Relaxed structures from a DFT study of these cases:
- isopropoxodimethylaluminium adsorbed on a full inhibitor layer of acetylacetone (enol) (bound by Hacac + OH* → C5H7O2* + H2O; 3.6 per nm²) on amorphous Al2O3 with 7.2 OH per nm²
- the reaction O-H* + AlMe2(OiPr) → O-AlMe(OiPr)* + CH4 (AlMe2(OiPr) = isopropoxodimethylaluminium) at a full inhibitor layer of acetylacetone (enol) (bound by Hacac + OH* → C5H7O2* + H2O; 3.6 per nm²) on amorphous Al2O3 with 7.2 OH per nm²
- the reaction O-H* + AlMe2(OiPr) → O-AlMe2* + iPrOH (AlMe2(OiPr) = isopropoxodimethylaluminium) at a full inhibitor layer of acetylacetone (enol) (bound by Hacac + OH* → C5H7O2* + H2O; 3.6 per nm²) on amorphous Al2O3 with 7.2 OH per nm²
- the reaction [C5H7O2]* + AlMe2(OiPr) → Me* + [C5H7O2]AlMe(OiPr)* (AlMe2(OiPr) = isopropoxodimethylaluminium) at a full inhibitor layer of acetylacetone (enol) (bound by Hacac + OH* → C5H7O2* + H2O; 3.6 per nm²) on amorphous Al2O3 with 7.2 OH per nm²
- isopropoxodimethylaluminium adsorbed on a full inhibitor layer of acetylacetone (enol) (bound by Hacac + OH* → C5H7O2* + H2O; 3.6 per nm²), less one molecule per cell, on amorphous Al2O3 with 7.2 OH per nm²
- the reaction O-H* + AlMe2(OiPr) → O-AlMe2* + iPrOH (AlMe2(OiPr) = isopropoxodimethylaluminium) at a full inhibitor layer of acetylacetone (enol) (bound by Hacac + OH* → C5H7O2* + H2O; 3.6 per nm²), less one molecule per cell, on amorphous Al2O3 with 7.2 OH per nm²
- the reaction O-H* + AlMe2(OiPr) → O-AlMe(OiPr)* + CH4 (AlMe2(OiPr) = isopropoxodimethylaluminium) at a full inhibitor layer of acetylacetone (enol) (bound by Hacac + OH* → C5H7O2* + H2O; 3.6 per nm²), less one molecule per cell, on amorphous Al2O3 with 7.2 OH per nm²
- the reaction [C5H7O2]* + AlMe2(OiPr) → Me* + [C5H7O2]AlMe(OiPr)* (AlMe2(OiPr) = isopropoxodimethylaluminium) at a full inhibitor layer of acetylacetone (enol) (bound by Hacac + OH* → C5H7O2* + H2O; 3.6 per nm²), less one molecule per cell, on amorphous Al2O3 with 7.2 OH per nm²

They can include metastable forms and reference structures, such as a clean host or a free molecule. Learned potentials proposed many of the starting structures, and made any amorphous part.

A slab (Al37C25H51O66), relaxed in r2SCAN+rVV10 with the first 52 atoms held:
179
Lattice="10.3634 0 0 -0.0736 10.699 0 0 0 32.5" pbc="T T F"
H 0.559 4.656 6
H 9.607 0.713 6.199
H 5.632 10.403 6.731
O 0.467 5.129 6.829
O 9.748 10.666 6.761
H 9.216 6.821 7.071
O 5.081 10.394 7.52
H 5.85 3.325 7.611
H 1.074 0.032 7.696
O 8.667 6.339 7.703
O 9.895 2.857 7.856
O 7.309 9.059 7.923
O 7.394 1.112 8.008
O 5.21 2.731 8.013
O 2.407 3.369 8.13
Al 9.449 4.684 8.081
Al 1.776 5.05 8.104
O 2.843 6.349 8.106
Al 8.641 10.293 8.097
O 1.708 0.529 8.281
Al 1.059 2.227 8.485
Al 5.694 1.061 8.626
O 7.882 4.029 8.639
O 9.609 8.793 8.656
Al 8.473 2.212 8.85
Al 5.698 9.097 8.78
Al 8.071 7.672 8.858
O 3.776 9.044 9.201
Al 3.864 3.176 9.336
O 0.419 4.942 9.326
O 9.387 0.712 9.424
Al 3.141 7.388 9.432
O 4.031 1.361 9.509
O 6.329 7.542 9.528
Al 2.936 10.63 9.5
O 5.972 10.427 9.972
Al 6.879 4.149 10.114
O 0.801 2.328 10.245
O 5.134 4.168 10.174
Al 10.305 8.272 10.16
O 1.593 7.613 10.329
O 9.011 7.104 10.36
O 7.605 2.534 10.503
O 2.728 4.054 10.619
Al 0.226 0.58 10.739
O 4.096 6.629 10.674
Al 0.954 4.024 10.781
O 1.936 10.629 10.955
O 7.274 5.504 11.122
Al 5.875 6.843 11.183
O 9.971 9.604 11.252
Al 4.009 4.947 11.604
Al 5.907 10.112 11.646
Al 8.876 5.949 11.727
O 10.029 4.594 11.918
Al 8.038 1.832 12.084
Al 2.004 7.283 12.074
O 9.725 1.276 12.199
O 6.443 8.439 12.201
O 2.478 5.657 12.534
O 6.849 0.62 12.555
O 5.231 5.975 12.604
O 4.414 10.47 12.555
O 4.558 3.521 12.713
O 0.289 7.437 12.67
Al 2.553 10.408 12.69
Al 10.091 9.131 12.901
O 2.737 8.557 13.071
O 7.729 3.181 13.164
O 2.39 1.363 13.403
O 8.635 5.945 13.602
O 0.838 10.246 13.577
Al 0.322 1.229 13.748
Al 6.062 3.3 13.718
Al 3.556 2.567 13.829
Al 9.577 4.317 13.793
Al 7.128 8.441 13.895
Al 5.457 0.222 14.027
O 0.412 2.997 13.955
O 8.896 8.566 14.07
Al 2.295 5.322 14.254
Al 5.18 6.106 14.301
Al 10.03 7.014 14.436
O 5.132 1.884 14.484
H 1.217 3.257 14.478
O 0.596 5.51 14.564
O 6.746 9.974 14.704
O 2.769 3.773 14.791
O 6.038 4.653 14.832
O 3.525 6.572 14.805
O 6.527 7.108 14.844
O 9.294 1.096 14.928
Al 2.94 8.283 14.913
O 4.033 9.793 15.057
O 1.1 8.107 15.233
O 8.702 4.099 15.424
Al 7.557 5.545 15.364
H 0.687 8.916 15.598
Al 8.103 10.586 15.764
H 4.255 9.844 15.998
O 9.035 6.66 16.102
Al 9.016 2.517 16.166
O 7.532 1.452 16.434
O 9.71 9.914 16.534
O 0.465 2.42 16.564
H 2.949 5.586 16.82
H 2.985 3.164 16.941
O 3.304 8.257 16.944
H 2.859 1.436 17.071
H 0.867 5.408 17.083
O 6.77 5.58 17.08
H 1.084 7.144 17.084
H 6.948 1.559 17.197
H 4.623 5.79 17.243
O 7.23 9.582 17.154
C 9.46 6.412 17.323
H 1.645 10.291 17.429
C 2.594 2.368 17.579
C 3.602 5.949 17.602
C 0.546 6.336 17.567
C 1.116 2.502 17.666
C 9.939 9.914 17.804
C 3.403 7.412 17.89
H 5.335 0.932 17.992
O 8.709 2.977 17.999
C 7.284 5.75 18.222
C 0.994 9.97 18.238
C 7.638 9.442 18.348
C 8.619 6.129 18.378
H 3.462 5.344 18.495
H 3.046 2.396 18.566
H 5.41 2.586 18.589
H 0.771 6.279 18.629
H 1.318 8.978 18.557
H 5.865 8.381 18.817
C 8.936 9.777 18.751
C 5.579 1.543 18.87
C 0.5 2.694 18.901
C 9.484 2.875 19.006
H 6.648 1.427 19.082
H 1.115 10.639 19.091
H 6.017 4.461 19.328
C 3.323 7.716 19.276
C 6.683 8.874 19.335
C 6.431 5.466 19.413
H 9.064 6.061 19.36
H 5.587 6.159 19.437
O 3.726 10.04 19.545
H 1.113 2.627 19.788
H 9.209 9.706 19.795
H 3.192 6.837 19.895
H 6.267 9.687 19.93
H 7.181 8.192 20.024
C 3.407 8.896 20.018
H 7.893 3.437 20.322
H 6.984 5.562 20.345
Al 4.502 0.853 20.386
C 8.84 2.907 20.36
H 8.624 1.875 20.659
H 3.702 4.393 20.753
O 3.117 1.811 20.896
H 9.498 3.334 21.116
H 5.108 3.565 21.438
C 3.158 8.801 21.498
H 1.386 3.813 21.587
C 4.087 3.893 21.648
H 2.662 7.873 21.775
H 2.56 9.657 21.818
H 6.222 10.292 21.933
C 5.588 0.426 22.001
C 3.192 2.702 21.985
H 4.11 8.867 22.031
H 6.198 1.309 22.236
C 1.798 3.173 22.372
H 1.132 2.319 22.507
H 4.124 4.616 22.467
H 4.978 0.24 22.891
H 3.628 2.191 22.86
H 1.822 3.747 23.301

A slab (Al37C25H51O66), relaxed in r2SCAN+rVV10 with the first 52 atoms held:
179
Lattice="10.3634 0 0 -0.0736 10.699 0 0 0 32.5" pbc="T T F"
H 0.559 4.656 6
H 9.607 0.713 6.199
H 5.632 10.403 6.731
O 0.467 5.129 6.829
O 9.748 10.666 6.761
H 9.216 6.821 7.071
O 5.081 10.394 7.52
H 5.85 3.325 7.611
H 1.074 0.032 7.696
O 8.667 6.339 7.703
O 9.895 2.857 7.856
O 7.309 9.059 7.923
O 7.394 1.112 8.008
O 5.21 2.731 8.013
O 2.407 3.369 8.13
Al 9.449 4.684 8.081
Al 1.776 5.05 8.104
O 2.843 6.349 8.106
Al 8.641 10.293 8.097
O 1.708 0.529 8.281
Al 1.059 2.227 8.485
Al 5.694 1.061 8.626
O 7.882 4.029 8.639
O 9.609 8.793 8.656
Al 8.473 2.212 8.85
Al 5.698 9.097 8.78
Al 8.071 7.672 8.858
O 3.776 9.044 9.201
Al 3.864 3.176 9.336
O 0.419 4.942 9.326
O 9.387 0.712 9.424
Al 3.141 7.388 9.432
O 4.031 1.361 9.509
O 6.329 7.542 9.528
Al 2.936 10.63 9.5
O 5.972 10.427 9.972
Al 6.879 4.149 10.114
O 0.801 2.328 10.245
O 5.134 4.168 10.174
Al 10.305 8.272 10.16
O 1.593 7.613 10.329
O 9.011 7.104 10.36
O 7.605 2.534 10.503
O 2.728 4.054 10.619
Al 0.226 0.58 10.739
O 4.096 6.629 10.674
Al 0.954 4.024 10.781
O 1.936 10.629 10.955
O 7.274 5.504 11.122
Al 5.875 6.843 11.183
O 9.971 9.604 11.252
Al 4.009 4.947 11.604
Al 5.906 10.108 11.644
Al 8.875 5.948 11.728
O 10.036 4.598 11.924
Al 8.034 1.831 12.086
Al 2.006 7.286 12.074
O 9.723 1.277 12.199
O 6.442 8.438 12.204
O 2.478 5.659 12.534
O 6.85 0.611 12.558
O 5.232 5.975 12.603
O 4.414 10.471 12.552
O 4.552 3.523 12.714
O 0.292 7.441 12.671
Al 2.554 10.409 12.691
Al 10.092 9.134 12.9
O 2.74 8.558 13.07
O 7.712 3.175 13.16
O 2.391 1.363 13.401
O 8.64 5.95 13.604
O 0.837 10.249 13.578
Al 0.318 1.232 13.748
Al 6.056 3.302 13.717
Al 3.555 2.565 13.828
Al 9.609 4.336 13.803
Al 7.129 8.445 13.899
Al 5.463 0.226 14.021
O 0.42 2.997 13.961
O 8.898 8.571 14.07
Al 2.302 5.325 14.253
Al 5.184 6.108 14.3
Al 10.034 7.024 14.437
O 5.131 1.884 14.484
H 1.237 3.254 14.473
O 0.603 5.518 14.567
O 6.745 9.977 14.714
O 2.765 3.771 14.789
O 6.039 4.655 14.832
O 3.529 6.572 14.802
O 6.528 7.11 14.847
O 9.291 1.1 14.928
Al 2.947 8.284 14.913
O 4.033 9.797 15.052
O 1.106 8.111 15.232
O 8.71 4.103 15.415
Al 7.56 5.544 15.358
H 0.692 8.923 15.589
Al 8.105 10.588 15.768
H 4.259 9.848 15.993
O 9.039 6.67 16.098
Al 9.017 2.524 16.164
O 7.543 1.455 16.45
O 9.712 9.903 16.522
O 0.46 2.408 16.576
H 2.94 5.58 16.824
H 2.972 3.171 16.927
O 3.326 8.252 16.935
H 2.858 1.446 17.121
H 0.872 5.468 17.107
O 6.782 5.568 17.077
H 1.078 7.206 17.114
H 6.957 1.561 17.211
H 4.621 5.777 17.227
O 7.239 9.59 17.171
C 9.454 6.459 17.328
H 1.653 10.303 17.384
C 2.588 2.395 17.595
C 3.606 5.942 17.597
C 0.538 6.394 17.588
C 1.109 2.525 17.676
C 9.951 9.943 17.79
C 3.416 7.406 17.883
H 5.337 0.927 18.009
O 8.7 3.033 17.988
C 7.281 5.776 18.219
C 1.011 10.003 18.208
C 8.604 6.194 18.38
C 7.654 9.492 18.367
H 3.471 5.34 18.494
H 1.335 9.017 18.544
H 3.042 2.458 18.58
H 5.467 2.573 18.619
H 0.752 6.335 18.653
C 8.955 9.843 18.748
C 5.599 1.522 18.893
C 0.487 2.752 18.901
H 5.83 8.546 18.902
C 9.473 2.962 18.996
H 1.145 10.691 19.044
H 6.664 1.366 19.103
H 5.984 4.506 19.311
C 3.318 7.711 19.267
C 6.424 5.498 19.41
H 5.603 6.219 19.445
H 9.038 6.165 19.369
C 6.716 8.946 19.384
O 3.728 10.032 19.539
H 1.093 2.703 19.794
H 9.234 9.815 19.793
H 3.17 6.833 19.884
H 7.206 8.184 19.992
C 3.38 8.895 20.006
H 6.416 9.748 20.061
H 7.767 3.111 20.282
H 6.985 5.564 20.341
Al 4.481 0.847 20.388
C 8.852 3.126 20.354
H 4.057 4.289 20.739
H 2.29 4.383 20.712
O 3.084 1.813 20.829
H 9.172 4.067 20.809
H 9.186 2.326 21.018
C 3.156 4.168 21.345
C 3.056 8.813 21.472
H 2.565 7.879 21.735
H 2.421 9.66 21.742
C 3.075 2.742 21.887
C 5.491 0.414 22.049
H 0.933 2.716 22.134
H 3.973 8.911 22.059
H 5.997 10.184 22.062
H 6.215 1.215 22.248
H 3.186 4.9 22.157
H 3.951 2.586 22.54
C 1.828 2.541 22.736
H 4.832 0.377 22.924
H 1.789 1.517 23.113
H 1.808 3.225 23.588

A slab (Al36C20H38O65), relaxed in r2SCAN+rVV10 with the first 52 atoms held:
159
Lattice="10.3634 0 0 -0.0736 10.699 0 0 0 30" pbc="T T F"
H 0.559 4.656 6
H 9.607 0.713 6.199
H 5.632 10.403 6.731
O 0.467 5.129 6.829
O 9.748 10.666 6.761
H 9.216 6.821 7.071
O 5.081 10.394 7.52
H 5.85 3.325 7.611
H 1.074 0.032 7.696
O 8.667 6.339 7.703
O 9.895 2.857 7.856
O 7.309 9.059 7.923
O 7.394 1.112 8.008
O 5.21 2.731 8.013
O 2.407 3.369 8.13
Al 9.449 4.684 8.081
Al 1.776 5.05 8.104
O 2.843 6.349 8.106
Al 8.641 10.293 8.097
O 1.708 0.529 8.281
Al 1.059 2.227 8.485
Al 5.694 1.061 8.626
O 7.882 4.029 8.639
O 9.609 8.793 8.656
Al 8.473 2.212 8.85
Al 5.698 9.097 8.78
Al 8.071 7.672 8.858
O 3.776 9.044 9.201
Al 3.864 3.176 9.336
O 0.419 4.942 9.326
O 9.387 0.712 9.424
Al 3.141 7.388 9.432
O 4.031 1.361 9.509
O 6.329 7.542 9.528
Al 2.936 10.63 9.5
O 5.972 10.427 9.972
Al 6.879 4.149 10.114
O 0.801 2.328 10.245
O 5.134 4.168 10.174
Al 10.305 8.272 10.16
O 1.593 7.613 10.329
O 9.011 7.104 10.36
O 7.605 2.534 10.503
O 2.728 4.054 10.619
Al 0.226 0.58 10.739
O 4.096 6.629 10.674
Al 0.954 4.024 10.781
O 1.936 10.629 10.955
O 7.274 5.504 11.122
Al 5.875 6.843 11.183
O 9.971 9.604 11.252
Al 4.009 4.947 11.604
Al 5.908 10.115 11.646
Al 8.886 5.951 11.737
O 10.047 4.556 11.97
Al 8.029 1.816 12.088
Al 1.981 7.26 12.062
O 9.753 1.335 12.182
O 6.414 8.441 12.223
O 2.466 5.646 12.549
O 4.406 10.51 12.503
O 6.896 0.564 12.565
O 5.223 5.981 12.609
O 0.243 7.4 12.629
O 4.503 3.544 12.731
Al 2.563 10.4 12.69
Al 10.082 9.11 12.9
O 2.725 8.53 13.027
O 7.681 3.141 13.183
O 2.295 1.414 13.332
O 8.614 5.934 13.601
O 0.854 10.221 13.551
Al 0.344 1.195 13.701
Al 6.015 3.301 13.72
Al 3.505 2.561 13.819
Al 9.598 4.349 13.828
Al 7.094 8.476 13.924
Al 5.38 0.195 14.061
O 8.864 8.559 14.052
Al 2.283 5.328 14.275
Al 5.15 6.127 14.308
O 0.268 2.903 14.352
Al 9.984 7.015 14.423
O 5.088 1.883 14.451
H 1.208 3.235 14.646
O 0.568 5.5 14.555
O 9.234 0.948 14.8
O 2.631 3.722 14.779
O 5.995 4.662 14.826
O 3.494 6.568 14.849
O 6.691 9.986 14.797
O 6.51 7.114 14.86
Al 2.872 8.327 14.875
O 3.879 9.93 14.9
O 1.004 8.093 15.128
O 8.641 4.1 15.413
Al 7.515 5.542 15.36
H 0.627 8.874 15.577
Al 9.102 2.443 15.81
H 3.84 10.269 15.847
Al 8.08 10.569 15.863
O 9.022 6.642 16.106
O 7.745 1.494 16.614
O 9.759 9.992 16.562
O 3.022 8.467 16.702
H 1.179 6.11 16.84
H 2.047 3.893 17.129
O 6.786 5.488 17.097
O 4.039 0.412 17.215
O 10.254 2.469 17.154
C 9.507 6.348 17.294
O 7.311 9.496 17.271
H 1.669 10.58 17.379
H 0.81 7.68 17.484
H 7.721 1.658 17.581
C 0.569 6.625 17.581
H 2.527 2.328 17.694
H 4.781 6.476 17.689
H 3.071 6.149 17.816
C 3.605 8.235 17.816
C 10.026 10.007 17.824
C 1.959 3.22 17.984
C 0.525 2.852 18.203
C 7.415 5.403 18.189
C 3.859 6.803 18.181
C 1.05 10.326 18.233
C 8.762 5.77 18.302
C 4.173 10.614 18.341
C 7.806 9.281 18.424
H 0.827 6.277 18.579
C 4.004 9.242 18.68
H 1.505 9.49 18.764
C 9.091 9.676 18.788
H 1.102 0.463 18.937
H 2.416 3.663 18.869
H 6.249 7.93 18.949
H 6.181 3.957 19.121
H 5.819 1.069 19.218
O 8.1 2.139 19.157
H 9.263 5.592 19.241
H 3.976 6.679 19.258
C 4.768 0.838 19.417
H 4.224 1.783 19.369
C 6.665 4.9 19.379
C 6.986 8.555 19.442
C -0.008 2.865 19.481
H 5.884 5.617 19.637
H 4.315 8.939 19.668
H 9.409 9.591 19.818
C 9.045 2.472 19.892
H 7.627 7.96 20.092
H 6.455 9.282 20.061
H 7.314 4.752 20.238
H 0.669 3.166 20.272
H 4.685 0.414 20.418
C 8.808 2.45 21.392
H 7.741 2.375 21.593
H 9.307 1.578 21.823
H 9.224 3.331 21.883

A slab (Al37C25H51O66), relaxed in r2SCAN+rVV10 with the first 52 atoms held:
179
Lattice="10.3634 0 0 -0.0736 10.699 0 0 0 32.5" pbc="T T F"
H 0.559 4.656 6
H 9.607 0.713 6.199
H 5.632 10.403 6.731
O 0.467 5.129 6.829
O 9.748 10.666 6.761
H 9.216 6.821 7.071
O 5.081 10.394 7.52
H 5.85 3.325 7.611
H 1.074 0.032 7.696
O 8.667 6.339 7.703
O 9.895 2.857 7.856
O 7.309 9.059 7.923
O 7.394 1.112 8.008
O 5.21 2.731 8.013
O 2.407 3.369 8.13
Al 9.449 4.684 8.081
Al 1.776 5.05 8.104
O 2.843 6.349 8.106
Al 8.641 10.293 8.097
O 1.708 0.529 8.281
Al 1.059 2.227 8.485
Al 5.694 1.061 8.626
O 7.882 4.029 8.639
O 9.609 8.793 8.656
Al 8.473 2.212 8.85
Al 5.698 9.097 8.78
Al 8.071 7.672 8.858
O 3.776 9.044 9.201
Al 3.864 3.176 9.336
O 0.419 4.942 9.326
O 9.387 0.712 9.424
Al 3.141 7.388 9.432
O 4.031 1.361 9.509
O 6.329 7.542 9.528
Al 2.936 10.63 9.5
O 5.972 10.427 9.972
Al 6.879 4.149 10.114
O 0.801 2.328 10.245
O 5.134 4.168 10.174
Al 10.305 8.272 10.16
O 1.593 7.613 10.329
O 9.011 7.104 10.36
O 7.605 2.534 10.503
O 2.728 4.054 10.619
Al 0.226 0.58 10.739
O 4.096 6.629 10.674
Al 0.954 4.024 10.781
O 1.936 10.629 10.955
O 7.274 5.504 11.122
Al 5.875 6.843 11.183
O 9.971 9.604 11.252
Al 4.009 4.947 11.604
Al 8.888 5.925 11.724
Al 5.931 10.151 11.656
O 10.015 4.533 11.935
Al 8.064 1.843 12.101
Al 2.026 7.261 12.068
O 6.417 8.477 12.182
O 9.767 1.282 12.278
O 2.471 5.628 12.54
O 4.405 10.496 12.543
O 6.925 0.604 12.554
O 5.221 5.97 12.588
O 0.305 7.41 12.647
Al 2.576 10.355 12.639
O 4.581 3.545 12.748
Al 10.112 9.116 12.891
O 2.78 8.513 13.071
O 2.386 1.405 13.318
O 7.772 3.168 13.258
O 0.94 10.204 13.454
O 8.586 5.917 13.577
Al 0.548 1.219 13.702
Al 3.539 2.609 13.822
Al 6.069 3.305 13.807
Al 9.434 4.245 13.87
Al 7.122 8.562 13.866
O 8.874 8.55 13.969
Al 5.255 0.172 14.11
O 0.233 2.903 14.224
Al 2.233 5.308 14.261
Al 5.122 6.147 14.272
Al 9.983 6.989 14.369
O 5.076 1.878 14.496
O 0.522 5.46 14.53
H 1.072 3.264 14.621
O 6.467 7.193 14.72
O 2.673 3.742 14.799
O 3.47 6.555 14.816
O 6.56 9.978 14.78
O 6.002 4.718 14.873
Al 2.881 8.268 14.956
O 3.921 9.789 15.107
O 1.036 8.075 15.18
O 10.186 0.595 15.346
Al 7.487 5.745 15.315
H 2.478 0.653 15.592
O 8.549 4.278 15.563
H 0.706 8.629 15.905
O 9.009 6.782 15.993
H 4.263 9.94 16.036
O 7.643 1.578 16.314
C 0.523 0.389 16.381
H 1.83 2.062 16.421
Al 6.977 10.678 16.374
C 1.896 0.972 16.454
Al 8.406 3.008 16.739
H 0.568 5.098 16.885
H 2.939 5.397 16.916
H 4.572 5.993 17.049
O 6.643 6.195 16.992
H 1.118 6.75 16.967
O 2.991 8.208 16.981
C 9.405 6.456 17.216
O 8.163 9.603 17.173
O 5.457 10.572 17.216
H 2.431 0.663 17.348
C 0.435 6.043 17.42
H 3.735 2.62 17.523
C 0.054 10.344 17.505
O 10.01 2.861 17.579
C 3.62 5.944 17.567
H 5.268 3.406 17.781
C 3.108 7.321 17.895
C 9.223 9.751 17.877
C 7.144 6.611 18.064
C 4.567 2.697 18.225
O 7.563 3.671 18.22
C 8.535 6.501 18.266
H 0.81 10.291 18.274
H 1.991 3.404 18.513
H 3.753 5.346 18.465
H 0.66 5.916 18.475
Al 5.434 0.966 18.57
H 5.873 8.163 18.678
C 10.28 3.091 18.815
H 8.01 1.027 19.09
H 4.176 3.158 19.142
C 6.245 7.214 19.089
H 1.591 1.838 19.185
C 1.333 2.9 19.221
C 2.708 7.447 19.245
H 8.933 6.44 19.268
H 5.38 6.585 19.283
C 9.21 9.233 19.291
C 8.009 3.766 19.408
H 9.965 8.459 19.407
H 8.235 8.841 19.552
C 7.094 0.89 19.67
C 9.338 3.505 19.749
O 2.064 9.696 19.71
H 3.37 10.348 19.669
H 2.749 6.504 19.779
O 4.324 0.133 19.864
H 6.768 7.419 20.021
C 2.097 8.465 19.986
H 9.472 10.046 19.969
H 6.028 4.109 20.112
H 7.087 10.595 20.122
H 1.518 3.275 20.227
H 7.156 1.597 20.501
C 7.051 4.226 20.462
H 7.232 5.281 20.682
H 9.645 3.63 20.778
H 0.981 7.053 21.223
C 4.496 0.324 21.29
C 1.437 8.042 21.29
H 5.313 1.041 21.376
H 3.007 1.87 21.425
H 7.203 3.674 21.389
H 5.781 9.364 21.483
H 0.689 8.779 21.575
H 2.394 0.255 21.801
H 4.089 8.945 21.769
C 3.248 0.923 21.909
C 4.847 9.713 21.925
H 2.185 8.002 22.087
H 3.421 1.113 22.971
H 4.996 9.841 22.999

A slab (Al37C22H43O65), relaxed in r2SCAN+rVV10 with the first 52 atoms held:
167
Lattice="10.3634 0 0 -0.0736 10.699 0 0 0 32.5" pbc="T T F"
H 0.559 4.656 6
H 9.607 0.713 6.199
H 5.632 10.403 6.731
O 0.467 5.129 6.829
O 9.748 10.666 6.761
H 9.216 6.821 7.071
O 5.081 10.394 7.52
H 5.85 3.325 7.611
H 1.074 0.032 7.696
O 8.667 6.339 7.703
O 9.895 2.857 7.856
O 7.309 9.059 7.923
O 7.394 1.112 8.008
O 5.21 2.731 8.013
O 2.407 3.369 8.13
Al 9.449 4.684 8.081
Al 1.776 5.05 8.104
O 2.843 6.349 8.106
Al 8.641 10.293 8.097
O 1.708 0.529 8.281
Al 1.059 2.227 8.485
Al 5.694 1.061 8.626
O 7.882 4.029 8.639
O 9.609 8.793 8.656
Al 8.473 2.212 8.85
Al 5.698 9.097 8.78
Al 8.071 7.672 8.858
O 3.776 9.044 9.201
Al 3.864 3.176 9.336
O 0.419 4.942 9.326
O 9.387 0.712 9.424
Al 3.141 7.388 9.432
O 4.031 1.361 9.509
O 6.329 7.542 9.528
Al 2.936 10.63 9.5
O 5.972 10.427 9.972
Al 6.879 4.149 10.114
O 0.801 2.328 10.245
O 5.134 4.168 10.174
Al 10.305 8.272 10.16
O 1.593 7.613 10.329
O 9.011 7.104 10.36
O 7.605 2.534 10.503
O 2.728 4.054 10.619
Al 0.226 0.58 10.739
O 4.096 6.629 10.674
Al 0.954 4.024 10.781
O 1.936 10.629 10.955
O 7.274 5.504 11.122
Al 5.875 6.843 11.183
O 9.971 9.604 11.252
Al 4.009 4.947 11.604
Al 5.933 10.139 11.645
Al 8.891 5.927 11.732
O 10.017 4.531 11.944
Al 8.054 1.848 12.107
Al 2.02 7.25 12.057
O 6.429 8.477 12.194
O 9.753 1.278 12.28
O 2.472 5.626 12.546
O 4.404 10.517 12.488
O 6.887 0.622 12.562
O 5.223 5.984 12.597
O 0.298 7.396 12.637
Al 2.587 10.371 12.631
O 4.577 3.56 12.746
Al 10.122 9.108 12.892
O 2.782 8.516 13.024
O 2.373 1.423 13.298
O 7.77 3.172 13.267
O 0.948 10.205 13.454
O 8.587 5.914 13.597
Al 0.533 1.212 13.705
Al 3.535 2.613 13.818
Al 6.063 3.324 13.806
Al 9.428 4.241 13.894
Al 7.129 8.558 13.887
Al 5.312 0.209 14.033
O 8.884 8.538 13.975
O 0.218 2.887 14.258
Al 2.235 5.313 14.27
Al 5.127 6.158 14.284
Al 9.986 6.984 14.372
O 5.085 1.895 14.478
H 1.067 3.257 14.631
O 0.523 5.456 14.55
O 2.671 3.744 14.8
O 3.473 6.57 14.822
O 6.472 7.198 14.766
O 6.585 9.996 14.763
O 6 4.728 14.881
Al 2.902 8.309 14.882
O 3.933 9.841 14.985
O 1.048 8.082 15.137
O 10.102 0.531 15.332
Al 7.48 5.743 15.356
H 2.375 0.64 15.516
O 8.537 4.278 15.593
H 0.711 8.672 15.828
H 4.28 10.004 15.924
O 9.034 6.781 16.038
O 7.641 1.573 16.347
C 0.451 0.345 16.362
C 1.812 0.95 16.395
H 1.723 2.039 16.368
Al 6.92 10.698 16.38
Al 8.385 3.01 16.77
O 3.042 8.378 16.835
H 1.149 6.891 16.935
H 0.716 5.198 17.017
H 2.966 5.673 16.97
O 6.674 6.091 17.062
O 5.354 10.541 17.092
C 9.459 6.466 17.248
O 8.091 9.638 17.228
H 2.375 0.651 17.269
H 3.636 2.719 17.417
H 4.593 6.112 17.365
C 0.524 6.182 17.46
C 0.005 10.311 17.514
O 10.009 2.919 17.588
C 3.56 6.191 17.714
H 5.277 3.085 17.867
C 3.201 7.641 17.852
C 9.155 9.772 17.925
C 4.379 2.557 18.201
C 7.208 6.374 18.166
O 7.516 3.542 18.3
C 8.604 6.378 18.314
H 0.781 10.276 18.268
Al 4.848 0.662 18.511
H 0.768 6.157 18.52
H 1.87 3.496 18.727
H 3.481 5.668 18.665
C 10.225 2.86 18.854
H 1.701 1.787 19.008
O 3.202 10.473 18.964
H 4.022 3.073 19.102
H 5.781 7.62 19.09
C 3.036 8.113 19.181
C 1.282 2.76 19.276
H 9.03 6.303 19.304
C 6.33 6.702 19.326
C 9.079 9.345 19.367
C 7.903 3.3 19.492
H 5.594 5.915 19.485
H 8.171 8.782 19.555
H 9.959 8.765 19.656
C 2.99 9.416 19.658
C 9.212 2.928 19.809
H 7.029 0.666 19.944
H 2.974 7.34 19.937
H 9.057 10.246 19.988
C 6.003 0.314 20.101
H 5.906 3.362 20.221
H 6.907 6.865 20.234
H 1.403 2.91 20.348
H 6.004 9.941 20.325
C 6.916 3.522 20.592
H 9.475 2.812 20.851
H 7 4.553 20.946
H 5.645 0.804 21.014
C 2.689 9.654 21.111
H 1.814 10.307 21.181
H 7.118 2.861 21.433
H 3.524 10.196 21.559
H 2.5 8.737 21.666
